Relaxed structures: Pnma AlO2H(100) on Pnma GaO2H(100)

1 cell of AlO2H(100) on 1 of GaO2H(100), with [010] along [010]; the film is strained by +4.7% and +2.8% in the plane and −1.7% along its normal. The learned potential PET-MAD placed the film on the substrate, for up to three pairs of terminations. DFT then relaxed up to 6 Å on each side of the interface, with the rest of the substrate held and the rest of the film rigid, and the same atoms of each slab alone.

The interface (8 Al, 8 Ga, 16 H and 32 O atoms), relaxed in r2SCAN+rVV10:
64
Lattice="2.968 0 0 0 4.4792 0 0 0 50.4" pbc="T T F"
O 0.743 0.598 6.534
H 0.743 1.562 6.701
Ga 2.225 4.251 7.528
O 0.741 3.043 7.908
O 2.224 0.855 9.084
Ga 0.74 1.997 9.528
H 2.225 4.064 10.06
O 2.227 3.116 10.386
O 0.742 1.352 11.489
H 0.742 0.406 11.836
Ga 2.226 2.479 12.338
O 0.742 3.614 12.829
O 2.226 1.375 13.933
Ga 0.742 0.24 14.424
H 2.226 2.646 14.926
O 2.226 3.592 15.273
O 0.742 0.887 16.37
H 0.742 1.833 16.717
Ga 2.226 4.239 17.22
O 0.742 3.105 17.711
O 2.226 0.865 18.814
Ga 0.742 2 19.305
H 2.226 4.073 19.808
O 2.226 3.127 20.155
O 0.742 1.359 21.248
H 0.742 0.418 21.585
Ga 2.226 2.48 22.104
O 0.742 3.602 22.603
O 2.226 1.365 23.678
Ga 0.742 0.246 24.17
H 2.226 2.667 24.722
O 2.226 3.603 25.068
O 0.741 0.866 26.093
H 0.741 1.817 26.372
Al 2.225 4.26 26.922
O 0.741 3.204 27.423
O 2.225 0.963 28.355
Al 0.741 2.016 28.85
H 2.225 4.051 29.42
O 2.225 3.105 29.71
O 0.741 1.386 30.685
H 0.743 0.447 30.991
Al 2.224 2.479 31.54
O 0.741 3.531 32.042
O 2.221 1.29 32.966
Al 0.738 0.237 33.47
H 2.221 2.678 34.023
O 2.221 3.618 34.325
O 0.742 0.864 35.294
H 0.743 1.802 35.601
Al 2.224 4.252 36.149
O 0.74 3.201 36.65
O 2.22 0.958 37.575
Al 0.737 2.013 38.076
H 2.221 4.051 38.628
O 2.221 3.112 38.933
O 0.738 1.387 39.902
H 0.736 0.438 40.169
Al 2.221 2.473 40.78
O 0.738 3.523 41.248
O 2.22 1.319 42.199
Al 0.738 0.211 42.618
O 2.221 3.982 43.646
H 2.225 3.045 43.867

The slab of Pnma GaO2H(100) alone (8 Ga, 8 H and 16 O atoms), relaxed in r2SCAN+rVV10:
32
Lattice="2.968 0 0 0 4.4792 0 0 0 32" pbc="T T F"
O 0.743 0.598 6.711
H 0.743 1.562 6.879
Ga 2.225 4.251 7.705
O 0.741 3.043 8.085
O 2.224 0.855 9.261
Ga 0.74 1.997 9.705
H 2.225 4.064 10.237
O 2.227 3.116 10.563
O 0.742 1.352 11.666
H 0.742 0.406 12.013
Ga 2.226 2.479 12.516
O 0.742 3.614 13.007
O 2.226 1.375 14.11
Ga 0.742 0.24 14.601
H 2.226 2.646 15.104
O 2.226 3.592 15.451
O 0.742 0.887 16.547
H 0.742 1.833 16.895
Ga 2.226 4.239 17.397
O 0.742 3.105 17.888
O 2.226 0.865 18.991
Ga 0.742 2 19.483
H 2.226 4.073 19.985
O 2.226 3.127 20.332
O 0.742 1.363 21.43
H 0.742 0.414 21.747
Ga 2.226 2.479 22.294
O 0.742 3.619 22.739
O 2.226 1.426 23.902
Ga 0.742 0.22 24.294
H 2.226 2.911 25.139
O 2.226 3.877 25.284

The strained slab of Pnma AlO2H(100) alone (8 Al, 8 H and 16 O atoms), relaxed in r2SCAN+rVV10:
32
Lattice="2.968 0 0 0 4.4792 0 0 0 32" pbc="T T F"
H 0.741 1.462 6.933
O 0.741 0.52 7.136
Al 2.225 4.287 8.151
O 0.74 3.178 8.576
O 2.225 0.973 9.526
Al 0.741 2.022 9.992
H 2.225 4.058 10.61
O 2.225 3.107 10.869
O 0.741 1.384 11.838
H 0.743 0.446 12.144
Al 2.224 2.477 12.693
O 0.741 3.53 13.196
O 2.221 1.289 14.119
Al 0.737 0.236 14.623
H 2.221 2.676 15.177
O 2.221 3.616 15.479
O 0.741 0.863 16.447
H 0.743 1.801 16.755
Al 2.224 4.25 17.302
O 0.74 3.199 17.803
O 2.22 0.957 18.728
Al 0.736 2.012 19.229
H 2.221 4.049 19.782
O 2.22 3.11 20.086
O 0.737 1.385 21.056
H 0.736 0.436 21.323
Al 2.221 2.471 21.933
O 0.738 3.521 22.401
O 2.22 1.317 23.353
Al 0.737 0.209 23.771
O 2.221 3.981 24.799
H 2.225 3.043 25.02
